Relaxed structures from a DFT study of C on Si's site next to a vacancy of Si in Si (Fd-3m)

They can include metastable forms and reference structures, such as a clean host or a free molecule. Learned potentials proposed many of the starting structures, and made any amorphous part.

A periodic cell (CSi214), relaxed in HSE06:
215
Lattice="16.3327 0 0 0 0 16.3327 0 -16.3327 0" pbc="T T T"
Si 0.676 -15.66 0.681
Si 6.104 -15.664 0.657
Si 11.566 -15.657 0.701
Si 3.395 -12.947 0.659
Si 8.843 -12.934 0.684
Si 14.29 -12.936 0.706
Si 0.678 -10.198 0.673
Si 6.123 -10.211 0.672
Si 11.572 -10.204 0.69
Si 3.402 -7.48 0.66
Si 8.85 -7.484 0.677
Si 14.298 -7.455 0.679
Si 0.679 -4.755 0.675
Si 6.127 -4.761 0.662
Si 11.58 -4.754 0.683
Si 3.397 -2.042 0.669
Si 8.856 -2.044 0.671
Si 14.294 -2.039 0.686
Si 4.758 -14.298 2.033
Si 2.038 -11.578 2.022
Si 7.486 -11.568 2.041
Si 4.765 -8.843 2.026
Si 10.212 -8.841 2.047
Si 15.653 -8.836 2.049
Si 2.044 -6.124 2.029
Si 7.495 -6.117 2.032
Si 4.77 -3.4 2.027
Si 2.041 -0.685 2.042
Si 7.497 -0.677 2.03
Si 10.209 -14.289 2.057
Si 15.655 -14.308 2.061
Si 12.933 -11.566 2.06
Si 12.942 -6.104 2.06
Si 10.243 -3.389 2.066
Si 15.66 -3.397 2.05
Si 12.941 -0.683 2.063
Si 3.399 -15.654 3.405
Si 8.869 -15.664 3.423
Si 14.305 -15.675 3.439
Si 0.682 -12.931 3.404
Si 6.131 -12.942 3.396
Si 11.58 -12.938 3.423
Si 3.409 -10.222 3.378
Si 8.855 -10.211 3.404
Si 14.3 -10.214 3.426
Si 0.692 -7.475 3.413
Si 6.138 -7.489 3.389
Si 11.581 -7.481 3.407
Si 3.416 -4.772 3.387
Si 8.865 -4.761 3.4
Si 14.313 -4.748 3.436
Si 0.692 -2.046 3.418
Si 6.14 -2.043 3.387
Si 11.636 -2.048 3.472
Si 2.046 -8.873 4.743
Si 4.779 -0.679 4.748
Si 2.045 -14.285 4.771
Si 7.493 -14.298 4.769
Si 12.944 -14.305 4.791
Si 4.774 -11.571 4.753
Si 10.216 -11.57 4.773
Si 15.651 -11.603 4.796
Si 7.501 -8.843 4.761
Si 12.94 -8.839 4.776
Si 4.776 -6.136 4.751
Si 10.234 -6.11 4.77
Si 15.672 -6.107 4.795
Si 2.061 -3.419 4.758
Si 7.5 -3.4 4.756
Si 10.256 -0.682 4.808
Si 15.681 -0.697 4.813
Si 13.049 -3.379 4.885
Si 6.122 -15.654 6.128
Si 3.408 -12.922 6.119
Si 8.867 -12.947 6.132
Si 0.681 -10.216 6.124
Si 6.149 -10.222 6.118
Si 11.581 -10.208 6.134
Si 3.434 -7.539 6.093
Si 8.867 -7.48 6.125
Si 14.304 -7.475 6.139
Si 6.139 -4.772 6.111
Si 11.603 -4.75 6.144
Si 3.426 -2.058 6.101
Si 8.858 -2.042 6.13
Si 11.651 -15.68 6.197
Si 0.692 -15.649 6.152
Si 14.304 -12.987 6.188
Si 0.74 -4.77 6.169
Si 14.501 -2.063 6.338
Si 2.079 -6.201 7.448
Si 2.095 -0.675 7.432
Si 4.756 -14.285 7.482
Si 10.231 -14.312 7.499
Si 2.043 -11.57 7.484
Si 7.505 -11.578 7.488
Si 12.935 -11.581 7.496
Si 4.784 -8.873 7.481
Si 15.653 -8.856 7.49
Si 10.229 -8.833 7.494
Si 7.497 -6.124 7.483
Si 12.974 -6.09 7.507
Si 4.769 -3.419 7.466
Si 10.221 -3.398 7.493
Si 7.485 -0.685 7.486
Si 15.656 -14.368 7.594
Si 13.05 -0.692 7.615
Si 16.001 -3.413 7.785
Si 3.375 -15.649 8.835
Si 0.677 -12.923 8.849
Si 6.123 -12.931 8.845
Si 3.403 -10.216 8.846
Si 8.854 -10.198 8.849
Si 0.681 -7.497 8.846
Si 6.114 -7.475 8.835
Si 3.358 -4.77 8.787
Si 8.852 -4.755 8.847
Si 6.109 -2.046 8.835
Si 8.846 -15.66 8.851
Si 11.575 -12.938 8.857
Si 14.286 -10.21 8.854
Si 11.593 -7.459 8.857
Si 14.364 -4.733 8.884
Si 11.583 -2.042 8.858
Si 14.421 -15.767 9.127
Si 1.742 -3.414 9.859
Si 1.932 -14.368 10.204
Si 7.465 -14.308 10.205
Si 12.93 -14.285 10.246
Si 4.73 -11.603 10.209
Si 10.198 -11.578 10.217
Si 15.643 -11.569 10.217
Si 2.037 -8.856 10.206
Si 12.916 -8.856 10.215
Si 7.477 -8.836 10.206
Si 15.628 -6.173 10.232
Si 4.732 -6.107 10.188
Si 10.24 -6.084 10.213
Si 7.477 -3.397 10.2
Si 13.025 -3.304 10.214
Si 4.714 -0.697 10.178
Si 10.212 -0.679 10.215
C 15.323 -0.348 10.536
Si 0.4 -15.767 11.439
Si 3.188 -2.063 11.358
Si 14.42 -1.768 11.44
Si 0.643 -4.734 11.496
Si 6.09 -4.748 11.546
Si 6.088 -15.675 11.555
Si 11.549 -15.634 11.587
Si 3.339 -12.987 11.555
Si 8.821 -12.936 11.569
Si 14.266 -12.903 11.593
Si 0.673 -10.21 11.573
Si 6.101 -10.214 11.56
Si 11.545 -10.204 11.577
Si 3.387 -7.475 11.555
Si 8.848 -7.455 11.562
Si 14.27 -7.514 11.59
Si 11.628 -4.701 11.562
Si 8.841 -2.039 11.566
Si 4.642 -3.379 12.811
Si 15.645 -3.304 12.835
Si 1.912 -0.692 12.81
Si 4.736 -14.305 12.915
Si 10.182 -14.283 12.943
Si 15.614 -14.285 12.929
Si 2.031 -11.581 12.925
Si 7.467 -11.566 12.927
Si 15.645 -8.856 12.943
Si 4.751 -8.839 12.92
Si 10.194 -8.828 12.933
Si 2.02 -6.09 12.886
Si 7.467 -6.104 12.917
Si 12.931 -6.109 12.929
Si 10.215 -3.392 12.924
Si 7.464 -0.683 12.918
Si 12.933 -0.649 12.927
Si 12.907 -11.547 12.952
Si 3.33 -15.68 14.208
Si 14.297 -4.701 14.232
Si 6.055 -2.048 14.223
Si 8.826 -15.657 14.294
Si 14.272 -15.634 14.311
Si 0.67 -12.938 14.285
Si 6.104 -12.938 14.279
Si 11.555 -12.928 14.304
Si 3.393 -10.208 14.278
Si 8.837 -10.204 14.288
Si 14.283 -10.204 14.314
Si 0.67 -7.459 14.267
Si 6.12 -7.481 14.278
Si 11.566 -7.469 14.294
Si 3.383 -4.75 14.257
Si 8.843 -4.754 14.279
Si 0.669 -2.042 14.276
Si 11.578 -2.033 14.281
Si 2.028 -14.312 15.629
Si 4.754 -11.57 15.644
Si 2.032 -8.833 15.63
Si 7.48 -8.841 15.647
Si 4.756 -6.11 15.626
Si 15.647 -6.084 15.62
Si 2.034 -3.398 15.639
Si 7.461 -3.389 15.616
Si 12.936 -3.392 15.645
Si 4.719 -0.682 15.603
Si 10.213 -0.673 15.647
Si 15.645 -0.679 15.648
Si 7.47 -14.289 15.651
Si 12.916 -14.283 15.678
Si 10.2 -11.561 15.66
Si 15.643 -11.578 15.662
Si 12.927 -8.828 15.666
Si 10.204 -6.11 15.656

A periodic cell (CSi214, charge -1, net moment 1 μB), relaxed in HSE06:
215
Lattice="16.3327 0 0 0 0 16.3327 0 -16.3327 0" pbc="T T T"
Si 0.685 -15.661 0.673
Si 6.123 -15.656 0.695
Si 11.572 -15.65 0.669
Si 3.39 -12.942 0.68
Si 8.824 -12.923 0.665
Si 14.292 -12.93 0.669
Si 0.673 -10.232 0.673
Si 6.118 -10.21 0.677
Si 11.565 -10.183 0.665
Si 3.402 -7.495 0.684
Si 8.851 -7.476 0.677
Si 14.298 -7.482 0.695
Si 0.693 -4.786 0.684
Si 6.136 -4.76 0.684
Si 11.583 -4.749 0.68
Si 3.427 -2.051 0.684
Si 8.874 -2.031 0.673
Si 14.302 -2.043 0.673
Si 10.19 -14.287 2.014
Si 15.653 -14.296 2.029
Si 2.033 -11.582 2.049
Si 7.472 -11.567 2.046
Si 12.928 -11.549 2.014
Si 4.761 -8.852 2.048
Si 10.209 -8.83 2.046
Si 7.494 -6.119 2.048
Si 10.223 -3.391 2.049
Si 15.662 -3.414 2.031
Si 2.056 -0.687 2.031
Si 12.937 -0.679 2.029
Si 4.743 -14.302 2.057
Si 15.653 -8.858 2.056
Si 2.047 -6.137 2.062
Si 12.943 -6.101 2.057
Si 4.779 -3.405 2.062
Si 7.5 -0.679 2.056
Si 11.539 -12.897 3.346
Si 3.378 -15.663 3.432
Si 14.293 -15.651 3.391
Si 8.862 -15.64 3.416
Si 0.668 -12.945 3.413
Si 6.105 -12.931 3.409
Si 3.391 -10.213 3.408
Si 8.835 -10.194 3.4
Si 14.282 -10.221 3.416
Si 0.675 -7.483 3.435
Si 6.123 -7.482 3.405
Si 11.572 -7.463 3.409
Si 3.407 -4.766 3.423
Si 8.854 -4.75 3.408
Si 14.305 -4.736 3.432
Si 0.703 -2.062 3.376
Si 6.124 -2.034 3.435
Si 11.587 -2.027 3.413
Si 12.893 -14.251 4.685
Si 15.677 -0.703 4.718
Si 1.994 -14.314 4.801
Si 7.475 -14.289 4.765
Si 4.737 -11.577 4.78
Si 10.197 -11.556 4.753
Si 15.633 -11.603 4.784
Si 2.031 -8.865 4.786
Si 7.478 -8.837 4.773
Si 12.931 -8.833 4.765
Si 4.77 -6.128 4.781
Si 10.218 -6.096 4.78
Si 15.663 -6.088 4.809
Si 2.042 -3.401 4.784
Si 7.507 -3.389 4.786
Si 12.956 -3.352 4.801
Si 4.73 -0.688 4.809
Si 10.245 -0.658 4.784
Si 6.118 -15.652 6.135
Si 11.62 -15.592 6.12
Si 3.368 -12.951 6.14
Si 14.233 -12.979 6.12
Si 8.833 -12.917 6.117
Si 0.659 -10.242 6.142
Si 6.107 -10.205 6.129
Si 11.558 -10.191 6.117
Si 3.391 -7.488 6.138
Si 8.847 -7.465 6.129
Si 14.294 -7.477 6.135
Si 6.13 -4.75 6.138
Si 11.593 -4.726 6.14
Si 8.884 -2.018 6.142
Si 0.608 -15.692 6.162
Si 0.674 -4.698 6.196
Si 3.34 -2.032 6.196
Si 14.333 -1.966 6.162
Si 15.287 -14.606 7.48
Si 4.746 -14.303 7.495
Si 10.205 -14.27 7.468
Si 1.917 -11.696 7.512
Si 7.472 -11.562 7.489
Si 12.912 -11.564 7.468
Si 4.729 -8.873 7.502
Si 15.647 -8.853 7.493
Si 10.204 -8.83 7.489
Si 2.041 -6.114 7.501
Si 7.514 -6.087 7.502
Si 12.944 -6.104 7.495
Si 4.755 -3.399 7.501
Si 10.337 -3.276 7.512
Si 7.495 -0.673 7.493
Si 13.247 -0.312 7.48
Si 15.675 -3.287 7.596
Si 1.929 -0.7 7.596
Si 3.375 -15.665 8.847
Si 8.864 -15.64 8.843
Si 0.466 -13.154 8.827
Si 6.112 -12.937 8.846
Si 11.547 -12.906 8.832
Si 3.333 -10.28 8.842
Si 8.835 -10.193 8.846
Si 14.281 -10.223 8.843
Si 6.121 -7.48 8.847
Si 11.578 -7.47 8.846
Si 8.922 -4.692 8.842
Si 14.306 -4.734 8.847
Si 11.796 -1.824 8.827
Si 0.678 -7.486 8.852
Si 3.399 -4.757 8.867
Si 6.128 -2.036 8.852
Si 0.527 -1.885 9.163
Si 1.904 -14.433 10.208
Si 7.486 -14.292 10.204
Si 12.882 -14.241 10.204
Si 4.713 -11.617 10.21
Si 10.194 -11.553 10.208
Si 15.622 -11.622 10.191
Si 2.03 -8.867 10.206
Si 7.479 -8.837 10.213
Si 12.933 -8.845 10.204
Si 4.766 -6.124 10.215
Si 10.258 -6.071 10.21
Si 15.664 -6.108 10.211
Si 2.029 -3.388 10.214
Si 7.508 -3.389 10.206
Si 13.074 -3.263 10.208
Si 4.749 -0.689 10.211
Si 10.264 -0.648 10.191
C 15.935 -0.961 10.49
Si 0.525 -15.975 11.424
Si 14.617 -1.883 11.424
Si 3.315 -13.011 11.537
Si 0.668 -10.247 11.545
Si 11.653 -4.673 11.537
Si 8.889 -2.026 11.545
Si 6.122 -15.659 11.559
Si 11.604 -15.639 11.573
Si 14.281 -12.963 11.573
Si 8.85 -12.933 11.567
Si 6.102 -10.229 11.557
Si 11.575 -10.209 11.567
Si 3.406 -7.505 11.566
Si 8.871 -7.461 11.557
Si 14.3 -7.481 11.559
Si 0.702 -4.765 11.588
Si 6.146 -4.765 11.566
Si 3.407 -2.061 11.588
Si 15.663 -14.412 12.831
Si 13.053 -0.688 12.831
Si 4.739 -14.308 12.912
Si 10.219 -14.288 12.932
Si 2.028 -11.601 12.915
Si 7.479 -11.574 12.923
Si 12.93 -11.578 12.932
Si 4.763 -8.862 12.932
Si 15.652 -8.865 12.911
Si 10.216 -8.837 12.923
Si 2.052 -6.143 12.933
Si 7.504 -6.121 12.932
Si 12.95 -6.097 12.912
Si 4.785 -3.41 12.933
Si 10.242 -3.387 12.915
Si 15.667 -3.388 12.925
Si 2.03 -0.692 12.925
Si 7.507 -0.678 12.911
Si 0.666 -13.002 14.227
Si 11.644 -2.024 14.227
Si 3.402 -15.674 14.287
Si 8.852 -15.651 14.288
Si 14.297 -15.655 14.283
Si 6.105 -12.94 14.272
Si 11.567 -12.925 14.298
Si 3.392 -10.231 14.283
Si 8.843 -10.202 14.278
Si 14.292 -10.211 14.288
Si 0.685 -7.509 14.284
Si 6.131 -7.489 14.287
Si 11.581 -7.463 14.272
Si 3.417 -4.775 14.292
Si 8.873 -4.751 14.283
Si 14.315 -4.76 14.286
Si 0.709 -2.067 14.302
Si 6.151 -2.043 14.284
Si 2.041 -14.305 15.637
Si 7.469 -14.296 15.643
Si 12.936 -14.294 15.644
Si 10.2 -11.559 15.649
Si 15.658 -11.605 15.614
Si 12.937 -8.827 15.643
Si 15.663 -6.139 15.648
Si 12.946 -3.4 15.637
Si 4.781 -0.688 15.648
Si 10.247 -0.684 15.614
Si 15.665 -0.691 15.64
Si 4.757 -11.581 15.651
Si 2.041 -8.865 15.654
Si 7.488 -8.846 15.653
Si 4.773 -6.131 15.659
Si 10.222 -6.115 15.651
Si 2.061 -3.42 15.668
Si 7.507 -3.399 15.654
